Relaxed structures from a DFT study of these cases:
- MoCl5 adsorbed on a full inhibitor layer of 1,2,4-triazole (bound by triazole + OH* → C2H2N3* + H2O; 3.4 per nm²) on amorphous SiO2 with 4.1 OH per nm²
- the reaction [C2H2N3]* + MoCl5 → Cl* + [C2H2N3]MoCl4 at a full inhibitor layer of 1,2,4-triazole (bound by triazole + OH* → C2H2N3* + H2O; 3.4 per nm²) on amorphous SiO2 with 4.1 OH per nm²
- the reaction O-H* + MoCl5 → O-MoCl4* + HCl at a full inhibitor layer of 1,2,4-triazole (bound by triazole + OH* → C2H2N3* + H2O; 3.4 per nm²) on amorphous SiO2 with 4.1 OH per nm²
- MoCl5 adsorbed on a full inhibitor layer of 1,2,4-triazole (bound by triazole + OH* → C2H2N3* + H2O; 3.4 per nm²), less one molecule per cell, on amorphous SiO2 with 4.1 OH per nm²
- the reaction [C2H2N3]* + MoCl5 → Cl* + [C2H2N3]MoCl4 at a full inhibitor layer of 1,2,4-triazole (bound by triazole + OH* → C2H2N3* + H2O; 3.4 per nm²), less one molecule per cell, on amorphous SiO2 with 4.1 OH per nm²
- the reaction O-H* + MoCl5 → O-MoCl4* + HCl at a full inhibitor layer of 1,2,4-triazole (bound by triazole + OH* → C2H2N3* + H2O; 3.4 per nm²), less one molecule per cell, on amorphous SiO2 with 4.1 OH per nm²

They can include metastable forms and reference structures, such as a clean host or a free molecule. Learned potentials proposed many of the starting structures, and made any amorphous part.

A slab (C6ClH14N9O56Si29), relaxed in r2SCAN+rVV10 with the first 34 atoms held:
115
Lattice="12.0481 0 0 -0.1842 12.0409 0 0 0 27.5" pbc="T T F"
H 6.495 8.504 6
H 1.397 2.37 6.221
H 5.891 4.253 6.189
H 11.44 11.547 6.235
O 0.269 11.591 6.618
O 0.771 2.226 6.933
O 8.161 3.645 7.092
H 10.633 4.226 7.212
Si 6.606 3.958 7.436
Si 6.571 8.685 7.449
Si 0.771 0.764 7.654
O 7.192 10.182 7.743
H 2.94 4.14 7.884
Si 9.444 3.98 8.027
O 5.941 2.668 8.148
O 7.549 7.546 8.092
O 5.076 8.57 8.086
O 2.237 0.405 8.21
O 6.488 5.182 8.481
O 9.145 0.083 8.704
O 11.695 0.874 8.784
O 9.067 5.368 8.81
O 3.884 10.753 8.875
O 9.703 2.679 8.951
Si 7.654 6.183 8.968
Si 7.948 10.878 9
Si 3.326 0.06 9.347
Si 10.2 1.178 9.301
Si 4.285 9.267 9.312
O 8.806 9.659 9.647
O 2.968 8.441 9.835
O 6.863 11.426 10.101
O 5.329 9.28 10.562
O 2.308 11.819 10.685
Si 3.001 4.303 9.331
O 3.008 5.897 9.472
O 4.473 1.162 9.661
Si 5.354 2.52 9.66
O 4.367 3.744 9.986
O 1.786 3.615 10.156
O 7.309 6.473 10.511
Si 2.858 7.028 10.584
O 6.528 2.648 10.781
O 10.325 1.096 10.907
Si 9.226 9.469 11.198
O 1.418 6.806 11.302
O 10.722 9.99 11.42
O 11.729 3.273 11.568
O 4.142 7.039 11.588
Si 1.299 3.324 11.677
O 9.018 7.971 11.748
Si 7.124 11.473 11.715
O 9.032 3.166 11.769
Si 10.447 2.364 11.924
Si 4.986 8.4 11.928
Si 7.58 2.469 11.996
Si 7.685 7.061 11.959
Si 2.005 0.307 12.13
O 7.875 0.882 12.088
O 8.238 10.386 12.079
O 1.979 1.939 12.209
O 0.309 11.856 12.31
O 6.429 7.955 12.52
O 1.694 4.585 12.653
Si 11.429 10.623 12.728
Si 1.176 6.129 12.76
O 5.949 11.169 12.798
O 3.999 9.252 12.885
O 8.037 5.887 12.985
O 2.749 11.617 13.239
O 0.279 9.393 13.267
O 10.731 1.814 13.413
O 11.703 6.129 13.353
O 7.05 2.869 13.48
O 10.303 11.238 13.742
O 1.915 7.194 13.759
Si 3.353 10.291 13.953
H 8.154 8.986 14.18
Si 1.132 8.525 14.328
Si 10.198 0.661 14.393
Si 5.903 11.361 14.427
Si 8.498 5.612 14.515
O 9.141 4.135 14.642
O 6.129 0.87 14.793
O 8.695 1.072 14.802
Si 7.325 1.956 14.81
Si 11.27 6.574 14.873
O 9.685 6.672 14.929
O 2.27 9.514 14.884
O 4.52 10.752 14.955
C 8.044 9.497 15.12
H 9.9 4.018 15.279
O 0.018 7.912 15.344
N 7.185 10.532 15.288
O 7.176 5.927 15.385
N 0.325 0.198 15.881
N 11.062 0.603 15.905
N 11.879 5.403 16.04
N 11.317 4.17 16.245
N 8.705 9.243 16.227
H 7.173 5.718 16.32
Cl 7.121 2.906 16.584
N 7.286 10.962 16.596
C 0.899 5.51 16.87
H 1.513 6.395 16.909
C 8.202 10.16 17.095
C 0.592 0.003 17.157
C 10.634 0.595 17.192
C 0.035 3.636 17.18
H 9.625 0.862 17.467
H 1.385 11.728 17.487
H 11.896 2.657 17.588
N 1.054 4.425 17.593
N 11.602 0.234 18.006
H 8.524 10.239 18.121

A molecule (C2Cl4H2MoN3, net moment 1 μB), relaxed in r2SCAN+rVV10:
12
C2Cl4H2MoN3
C -1.791 -0.06 -0.668
N -1.792 1.105 -1.322
C -0.541 1.562 -1.167
N 0.216 0.717 -0.468
N -0.583 -0.308 -0.163
H -2.628 -0.729 -0.562
H -0.169 2.494 -1.559
Mo 1.152 -0.729 0.894
Cl -0.126 0.023 2.642
Cl 1.489 -2.187 -0.838
Cl 2.968 0.53 0.942
Cl 1.804 -2.418 2.271

A molecule (C2Cl4H2MoN3, net moment 1 μB), relaxed in r2SCAN+rVV10:
12
C2Cl4H2MoN3
C -1.574 -0.239 -0.591
N -0.349 0.262 -0.171
C -0.176 1.337 -1.032
N -1.153 1.456 -1.873
N -2.064 0.431 -1.586
H -2.042 -1.095 -0.135
H 0.688 1.979 -0.997
Mo 1.055 -0.662 0.98
Cl -0.648 -1.484 2.19
Cl 1.847 -1.841 -0.712
Cl 1.895 1.38 1.386
Cl 2.521 -1.525 2.54

A slab (C8Cl5H16MoN12O56Si29, net moment 1 μB), relaxed in r2SCAN+rVV10 with the first 34 atoms held:
127
Lattice="12.0481 0 0 -0.1842 12.0409 0 0 0 27.5" pbc="T T F"
H 6.495 8.504 6
H 1.397 2.37 6.221
H 5.891 4.253 6.189
H 11.44 11.547 6.235
O 0.269 11.591 6.618
O 0.771 2.226 6.933
O 8.161 3.645 7.092
H 10.633 4.226 7.212
Si 6.606 3.958 7.436
Si 6.571 8.685 7.449
Si 0.771 0.764 7.654
O 7.192 10.182 7.743
H 2.94 4.14 7.884
Si 9.444 3.98 8.027
O 5.941 2.668 8.148
O 7.549 7.546 8.092
O 5.076 8.57 8.086
O 2.237 0.405 8.21
O 6.488 5.182 8.481
O 9.145 0.083 8.704
O 11.695 0.874 8.784
O 9.067 5.368 8.81
O 3.884 10.753 8.875
O 9.703 2.679 8.951
Si 7.654 6.183 8.968
Si 7.948 10.878 9
Si 3.326 0.06 9.347
Si 10.2 1.178 9.301
Si 4.285 9.267 9.312
O 8.806 9.659 9.647
O 2.968 8.441 9.835
O 6.863 11.426 10.101
O 5.329 9.28 10.562
O 2.308 11.819 10.685
Si 3.011 4.296 9.329
O 3.046 5.893 9.455
O 4.476 1.157 9.658
Si 5.361 2.511 9.662
O 4.369 3.732 9.995
O 1.783 3.624 10.149
O 7.317 6.453 10.524
Si 2.864 7.021 10.561
O 6.538 2.628 10.78
O 10.33 1.095 10.905
O 1.409 6.79 11.244
Si 9.2 9.456 11.206
O 10.699 9.974 11.409
O 11.72 3.276 11.57
O 4.128 7.04 11.592
Si 1.289 3.322 11.666
O 9.012 7.952 11.748
Si 7.116 11.476 11.715
O 9.034 3.153 11.795
Si 10.451 2.349 11.94
Si 4.98 8.402 11.927
Si 7.583 2.45 12.004
Si 7.678 7.051 11.98
Si 1.987 0.308 12.12
O 7.909 0.869 12.083
O 8.19 10.352 12.09
O 1.963 1.938 12.199
O 0.296 11.84 12.274
O 6.412 7.943 12.522
O 1.692 4.588 12.635
Si 1.17 6.128 12.703
Si 11.416 10.613 12.703
O 5.907 11.254 12.782
O 4 9.269 12.877
O 8.003 5.907 13.051
O 2.717 11.62 13.237
O 11.688 6.14 13.276
O 0.264 9.382 13.255
O 10.771 1.774 13.413
O 7.005 2.835 13.475
H 4.459 5.568 13.596
O 1.901 7.195 13.701
O 10.294 11.221 13.709
Si 3.331 10.299 13.94
Si 1.134 8.52 14.299
Si 10.193 0.626 14.392
Si 5.883 11.364 14.419
O 9.188 4.13 14.537
Si 8.523 5.607 14.565
C 4.353 5.592 14.671
O 8.731 1.154 14.781
Si 7.341 1.981 14.831
Si 11.3 6.55 14.806
O 6.214 0.822 14.906
O 9.733 6.671 14.949
O 2.263 9.504 14.871
O 4.484 10.79 14.941
H 9.897 3.935 15.186
N 7.009 10.273 15.22
O 0.044 7.87 15.328
H 5.736 8.528 15.348
N 4.038 4.524 15.361
N 4.538 6.728 15.415
C 6.672 9.017 15.591
O 7.385 5.826 15.664
N 8.27 10.539 15.695
N 0.303 0.044 15.871
N 11.067 0.533 15.9
N -0.054 5.311 15.884
N 11.507 4.036 16.053
H 7.442 6.719 16.089
N 7.646 8.457 16.276
C 8.601 9.426 16.309
C 1.123 5.401 16.514
H 1.725 6.294 16.549
Cl 7.176 2.955 16.577
C 4.332 6.298 16.636
N 4.032 4.959 16.664
Cl 3.464 2.009 16.84
C 0.371 3.44 16.783
H 9.556 9.31 16.8
H 0.303 2.423 17.128
N 1.419 4.249 17.087
C 10.656 0.582 17.19
C 0.389 11.903 17.15
H 9.667 0.912 17.471
H 4.401 6.89 17.533
H 1.35 11.54 17.48
N 11.608 0.178 18.004
Mo 3.34 3.808 18.244
Cl 2.762 5.814 19.285
Cl 5.215 3.464 19.393
Cl 1.857 2.7 19.619
